Relaxed structures from a DFT study of gaseous HfCpCl3; name: trichloro(cyclopentadienyl)hafnium

They can include metastable forms and fragments. An ion may have rearranged or come apart. Learned potentials proposed many of the starting structures.

The neutral form of HfCpCl3 (5 C, 3 Cl, 5 H and 1 Hf atoms, singlet), relaxed in ωB97X-D3(BJ):
14
pbc="F F F"
Hf 1.134 -0.502 0.493
C -0.304 1.433 -0.098
C -1.04 0.629 0.81
C -1.324 -0.609 0.171
C -0.747 -0.576 -1.121
C -0.11 0.684 -1.286
H 0.081 2.433 0.099
H -1.325 0.904 1.826
H -1.859 -1.447 0.615
H -0.756 -1.386 -1.851
H 0.45 1.006 -2.165
Cl 2.38 -1.694 -1.102
Cl 2.617 1.115 1.331
Cl 0.803 -1.992 2.278

The cation of HfCpCl3 (5 C, 3 Cl, 5 H and 1 Hf atoms, charge +1, doublet), relaxed in ωB97X-D3(BJ):
14
pbc="F F F"
Hf 1.252 -0.547 0.599
C -0.22 1.43 -0.141
C -1.028 0.666 0.778
C -1.299 -0.632 0.196
C -0.775 -0.625 -1.085
C -0.095 0.678 -1.3
H 0.15 2.442 0.027
H -1.382 1.011 1.754
H -1.875 -1.43 0.666
H -0.85 -1.418 -1.831
H 0.397 0.978 -2.228
Cl 2.311 -1.491 -1.21
Cl 2.589 1.057 1.555
Cl 0.824 -2.118 2.22

The anion of HfCpCl3 (5 C, 3 Cl, 5 H and 1 Hf atoms, charge -1, doublet), relaxed in ωB97X-D3(BJ):
14
pbc="F F F"
Hf 0.745 -0.573 0.858
C -1.439 -0.194 -0.358
C -0.474 -0.435 -1.35
C 0.551 0.556 -1.244
C 0.187 1.442 -0.166
C -1.048 0.953 0.397
H -2.293 -0.834 -0.135
H -0.458 -1.29 -2.025
H 1.421 0.644 -1.895
H 0.721 2.343 0.137
H -1.61 1.397 1.219
Cl 1.904 -2.511 -0.139
Cl 2.415 0.442 2.306
Cl -0.622 -1.939 2.396
